Relaxed structures from a DFT study of Mo on Sn's site in SnO2 (P42/mnm)

They can include metastable forms, forms that only their symmetry keeps from distorting, and reference structures, such as a clean host or a free molecule. Many lattices were held, and may come from another functional. Learned potentials proposed many of the starting structures, and made any amorphous part.

A supercell with the defect (1 Mo, 80 O and 39 Sn atoms, charge +2), relaxed in r2SCAN:
120
Lattice="9.5191 -4.7596 -6.4013 -4.7596 -9.5191 6.4013 -9.5191 4.7596 -6.4013" pbc="T T T"
O 0.891 -0.897 -11.356
O 1.445 -3.281 -9.624
O -1.431 -1.433 -9.639
Sn 0.002 -0.002 -9.587
O -3.26 1.423 -9.627
O -3.854 -5.712 -7.989
O -0.912 -3.829 -8.005
O 3.849 -3.826 -8.014
Sn -2.363 -2.385 -7.998
Sn 2.385 -2.38 -8.006
O -3.808 -0.938 -8.012
O 0.92 -0.931 -8.011
O -5.637 0.912 -8.006
O -3.373 -8.138 -6.402
O -1.484 -6.219 -6.401
O 3.297 -6.208 -6.401
Sn 0.008 -4.76 -6.401
Sn 4.744 -4.755 -6.402
Sn -4.761 -4.745 -6.401
O -3.287 -3.313 -6.401
O 1.468 -3.311 -6.402
O 6.205 -3.295 -6.402
O -6.209 -1.456 -6.401
O -1.446 -1.452 -6.402
Sn -4.728 -0.028 -6.401
Sn 0 0.001 -6.403
O -8.039 1.432 -6.402
O -3.287 1.441 -6.401
O -5.649 -8.622 -4.956
O -0.949 -8.594 -4.822
O 3.849 -8.588 -4.798
Sn 7.132 -7.156 -4.795
Sn -7.185 -7.094 -4.812
Sn -2.373 -7.124 -4.796
Sn 2.38 -7.139 -4.8
O -3.854 -5.712 -4.814
O 0.911 -5.691 -4.797
O 5.709 -5.686 -4.822
O -5.678 -3.832 -4.798
O -0.911 -3.828 -4.797
O 3.849 -3.827 -4.789
Sn -7.139 -2.38 -4.8
Sn -2.363 -2.384 -4.804
Sn 2.385 -2.381 -4.797
O -8.602 -0.928 -4.798
O -3.807 -0.937 -4.79
O 0.921 -0.932 -4.794
O -5.639 0.913 -4.798
Sn -7.094 2.336 -4.813
O -1.498 -10.943 -3.225
Sn -0.021 -9.498 -3.209
Sn 4.759 -9.52 -3.195
O -3.329 -8.086 -3.238
O 1.452 -8.065 -3.203
O 6.238 -8.072 -3.193
O -6.204 -6.239 -3.223
O -1.479 -6.206 -3.195
O 3.307 -6.213 -3.203
Sn -4.76 -4.76 -3.206
Sn 0 -4.759 -3.196
Sn 4.781 -4.781 -3.209
Sn -9.539 -4.74 -3.192
O -8.067 -3.306 -3.198
O -3.281 -3.312 -3.208
O 1.444 -3.28 -3.179
O -6.212 -1.454 -3.198
O -10.998 -1.448 -3.207
O -1.43 -1.432 -3.163
Sn -9.518 0 -3.205
Sn -4.74 -0.02 -3.193
Sn 0.003 -0.002 -3.219
O -3.26 1.424 -3.175
Sn 2.331 -11.852 -1.589
O 0.877 -10.429 -1.604
O -5.678 -8.589 -1.612
O -0.952 -8.58 -1.611
O 3.841 -8.592 -1.604
Sn -7.143 -7.14 -1.605
Sn -2.397 -7.133 -1.597
Sn 2.38 -7.139 -1.601
O -8.607 -5.694 -1.613
O -3.847 -5.689 -1.604
O 0.918 -5.687 -1.604
O -10.468 -3.834 -1.58
O -5.67 -3.828 -1.604
O -0.906 -3.806 -1.588
Sn -11.891 -2.364 -1.605
Sn -7.139 -2.38 -1.602
Sn -2.387 -2.396 -1.606
Sn 2.427 -2.425 -1.589
O -8.609 -0.932 -1.603
O -3.81 -0.925 -1.58
O 0.891 -0.897 -1.446
O -1.471 -10.962 0
O 3.278 -10.951 0
Sn -0.033 -9.489 0
O -3.313 -8.066 0
O 1.449 -8.063 0
O -10.964 -6.225 0
O -6.226 -6.21 0
O -1.473 -6.205 0
Sn -9.503 -4.766 0
Sn -4.767 -4.759 0
Sn 0.002 -4.774 0
O -8.056 -3.312 0
O -3.275 -3.3 0
O -1.385 -1.382 0
Mo -0.002 0.001 -0.002
O 0.878 -10.431 1.604
O -5.678 -8.589 1.61
O -0.952 -8.581 1.612
Sn -7.143 -7.14 1.604
Sn -2.396 -7.133 1.597
O -8.607 -5.693 1.613
O -3.848 -5.689 1.604
O -0.906 -3.807 1.588
O -1.499 -10.943 3.225
O -3.33 -8.086 3.238
O -6.204 -6.239 3.223
O -5.65 -8.621 4.958
